Relaxed structures: Fm-3m Al(100) on Im-3m Cs(110)

20 cells of Al(100) on 6 of Cs(110), with [051] along [1-13]; the film is strained by +2.0% and −0.3% in the plane and −0.9% along its normal. The learned potential PET-MAD placed the film on the substrate, for up to three pairs of terminations. DFT then relaxed up to 6 Å on each side of the interface, with the rest of the substrate held and the rest of the film rigid, and the same atoms of each slab alone.

The interface (Al120Cs18), relaxed in r2SCAN+rVV10:
138
Lattice="1.7784 10.0602 0 -16.0056 0 0 0 0 35.84" pbc="T T F"
Cs -12.447 5.029 6.945
Cs -7.112 5.029 6.945
Cs -1.777 5.029 6.945
Cs -8.891 10.059 6.945
Cs -3.555 10.059 6.945
Cs 1.78 10.059 6.945
Cs -14.227 2.515 11.295
Cs -8.892 2.515 11.295
Cs -3.557 2.515 11.295
Cs -10.67 7.545 11.295
Cs -5.335 7.545 11.295
Cs 0 7.545 11.295
Cs -0.956 4.427 15.601
Cs -11.497 4.458 15.633
Cs -6.337 4.481 15.638
Cs -2.753 9.321 15.626
Cs -8.117 9.535 15.618
Cs -13.399 9.612 15.623
Al -12.686 0.418 18.867
Al -0.7 0.447 18.934
Al -14.742 2.445 18.86
Al -10.725 2.429 18.895
Al -6.717 2.448 18.913
Al -2.724 2.459 18.883
Al -8.78 4.459 18.875
Al -14.819 6.464 18.87
Al -10.826 6.469 18.912
Al -6.826 6.488 18.905
Al -2.805 6.482 18.868
Al -4.868 8.497 18.886
Al -0.841 8.485 18.901
Al -8.669 0.439 18.961
Al -4.684 0.457 18.996
Al -12.802 4.458 18.984
Al -4.744 4.463 18.95
Al -12.856 8.461 18.989
Al -8.873 8.474 18.988
Al -0.765 4.462 19.056
Al -14.684 0.444 20.913
Al -10.694 0.444 20.924
Al -6.685 0.437 20.936
Al -2.675 0.439 20.928
Al -12.733 2.429 20.904
Al -0.721 2.432 20.935
Al -8.729 2.459 20.912
Al -4.721 2.459 20.934
Al -14.767 4.455 20.945
Al -10.766 4.451 20.916
Al -6.776 4.465 20.911
Al -2.78 4.468 20.939
Al -12.824 6.466 20.937
Al -8.817 6.454 20.92
Al -4.811 6.483 20.904
Al -0.816 6.494 20.927
Al -10.864 8.483 20.937
Al -6.849 8.478 20.93
Al -2.857 8.475 20.914
Al 1.135 8.479 20.922
Al -12.685 0.436 22.876
Al -8.687 0.439 22.87
Al -4.681 0.436 22.871
Al -0.677 0.432 22.876
Al -14.727 2.445 22.876
Al -10.729 2.447 22.87
Al -6.728 2.449 22.871
Al -2.724 2.447 22.877
Al -12.768 4.454 22.873
Al -8.771 4.458 22.876
Al -4.776 4.464 22.874
Al -0.77 4.461 22.873
Al -14.82 6.473 22.877
Al -10.816 6.469 22.872
Al -6.814 6.471 22.87
Al -2.816 6.473 22.875
Al -12.864 8.484 22.873
Al -8.859 8.48 22.869
Al -4.857 8.483 22.875
Al -0.861 8.486 22.877
Al -14.686 0.436 24.86
Al -10.684 0.436 24.86
Al -6.683 0.436 24.86
Al -2.682 0.436 24.86
Al -12.729 2.448 24.86
Al -8.728 2.448 24.86
Al -4.727 2.448 24.86
Al -0.725 2.448 24.86
Al -14.775 4.46 24.86
Al -10.773 4.46 24.86
Al -6.772 4.46 24.86
Al -2.77 4.46 24.86
Al -12.818 6.472 24.86
Al -8.817 6.472 24.86
Al -4.816 6.472 24.86
Al -0.814 6.472 24.86
Al -10.862 8.484 24.86
Al -6.861 8.484 24.86
Al -2.859 8.484 24.86
Al 1.142 8.484 24.86
Al -12.685 0.434 26.859
Al -8.684 0.434 26.859
Al -4.682 0.434 26.859
Al -0.681 0.434 26.859
Al -14.73 2.446 26.859
Al -10.729 2.446 26.859
Al -6.728 2.446 26.859
Al -2.726 2.446 26.859
Al -12.774 4.458 26.859
Al -8.773 4.458 26.859
Al -4.771 4.458 26.859
Al -0.77 4.458 26.859
Al -14.819 6.47 26.859
Al -10.818 6.47 26.859
Al -6.817 6.47 26.859
Al -2.815 6.47 26.859
Al -12.863 8.482 26.859
Al -8.862 8.482 26.859
Al -4.86 8.482 26.859
Al -0.859 8.482 26.859
Al -14.685 0.433 28.875
Al -10.683 0.433 28.875
Al -6.682 0.433 28.875
Al -2.68 0.433 28.875
Al -12.728 2.445 28.875
Al -8.727 2.445 28.875
Al -4.726 2.445 28.875
Al -0.724 2.445 28.875
Al -14.774 4.457 28.875
Al -10.772 4.457 28.875
Al -6.771 4.457 28.875
Al -2.769 4.457 28.875
Al -12.817 6.469 28.875
Al -8.816 6.469 28.875
Al -4.814 6.469 28.875
Al -0.813 6.469 28.875
Al -10.861 8.481 28.875
Al -6.86 8.481 28.875
Al -2.858 8.481 28.875
Al 1.143 8.481 28.875

The strained slab of Fm-3m Al(100) alone (Al120), relaxed in r2SCAN+rVV10:
120
Lattice="1.7784 10.0602 0 -16.0056 0 0 0 0 23.04" pbc="T T F"
Al -12.685 0.436 6.528
Al -8.684 0.436 6.528
Al -4.682 0.436 6.528
Al -0.681 0.436 6.529
Al -14.73 2.448 6.528
Al -10.729 2.448 6.528
Al -6.727 2.448 6.528
Al -2.726 2.448 6.529
Al -12.774 4.46 6.529
Al -8.773 4.46 6.528
Al -4.771 4.46 6.529
Al -0.77 4.46 6.529
Al -14.819 6.472 6.529
Al -10.818 6.472 6.529
Al -6.816 6.472 6.528
Al -2.815 6.472 6.529
Al -12.863 8.484 6.529
Al -8.861 8.484 6.528
Al -4.86 8.484 6.528
Al -0.859 8.484 6.529
Al -14.686 0.436 8.552
Al -10.685 0.436 8.552
Al -6.683 0.436 8.552
Al -2.682 0.436 8.552
Al -12.73 2.448 8.552
Al -8.729 2.448 8.552
Al -4.727 2.448 8.552
Al -0.726 2.448 8.552
Al -14.775 4.46 8.552
Al -10.774 4.46 8.552
Al -6.772 4.46 8.552
Al -2.771 4.46 8.552
Al -12.819 6.472 8.552
Al -8.818 6.472 8.552
Al -4.816 6.472 8.552
Al -0.815 6.472 8.552
Al -10.863 8.484 8.552
Al -6.861 8.484 8.552
Al -2.86 8.484 8.552
Al 1.142 8.484 8.552
Al -12.686 0.436 10.52
Al -8.685 0.436 10.521
Al -4.683 0.436 10.521
Al -0.682 0.436 10.521
Al -14.731 2.448 10.521
Al -10.73 2.449 10.521
Al -6.728 2.448 10.521
Al -2.727 2.449 10.521
Al -12.775 4.461 10.521
Al -8.774 4.46 10.52
Al -4.772 4.46 10.52
Al -0.771 4.461 10.521
Al -14.82 6.473 10.521
Al -10.819 6.473 10.521
Al -6.817 6.473 10.52
Al -2.816 6.473 10.521
Al -12.864 8.485 10.521
Al -8.863 8.485 10.52
Al -4.861 8.485 10.52
Al -0.86 8.485 10.521
Al -14.688 0.437 12.523
Al -10.686 0.437 12.523
Al -6.685 0.437 12.523
Al -2.683 0.437 12.523
Al -12.731 2.449 12.523
Al -8.73 2.449 12.523
Al -4.728 2.449 12.523
Al -0.727 2.449 12.523
Al -14.776 4.461 12.523
Al -10.775 4.461 12.523
Al -6.774 4.461 12.523
Al -2.772 4.461 12.523
Al -12.82 6.473 12.523
Al -8.819 6.473 12.523
Al -4.817 6.473 12.523
Al -0.816 6.473 12.523
Al -10.864 8.485 12.523
Al -6.862 8.485 12.523
Al -2.861 8.485 12.523
Al 1.14 8.485 12.523
Al -12.687 0.435 14.521
Al -8.686 0.435 14.521
Al -4.684 0.435 14.521
Al -0.683 0.435 14.521
Al -14.732 2.447 14.521
Al -10.731 2.447 14.521
Al -6.729 2.447 14.521
Al -2.728 2.447 14.521
Al -12.776 4.459 14.521
Al -8.775 4.459 14.521
Al -4.773 4.459 14.521
Al -0.772 4.459 14.521
Al -14.821 6.471 14.521
Al -10.82 6.471 14.521
Al -6.818 6.471 14.521
Al -2.817 6.471 14.521
Al -12.865 8.483 14.521
Al -8.864 8.483 14.521
Al -4.862 8.483 14.521
Al -0.861 8.483 14.521
Al -14.687 0.434 16.537
Al -10.685 0.434 16.537
Al -6.684 0.434 16.537
Al -2.682 0.434 16.537
Al -12.73 2.446 16.537
Al -8.729 2.446 16.537
Al -4.727 2.446 16.537
Al -0.726 2.446 16.537
Al -14.775 4.458 16.537
Al -10.774 4.458 16.537
Al -6.773 4.458 16.537
Al -2.771 4.458 16.537
Al -12.819 6.47 16.537
Al -8.818 6.47 16.537
Al -4.816 6.47 16.537
Al -0.815 6.47 16.537
Al -10.863 8.482 16.537
Al -6.861 8.482 16.537
Al -2.86 8.482 16.537
Al 1.141 8.482 16.537
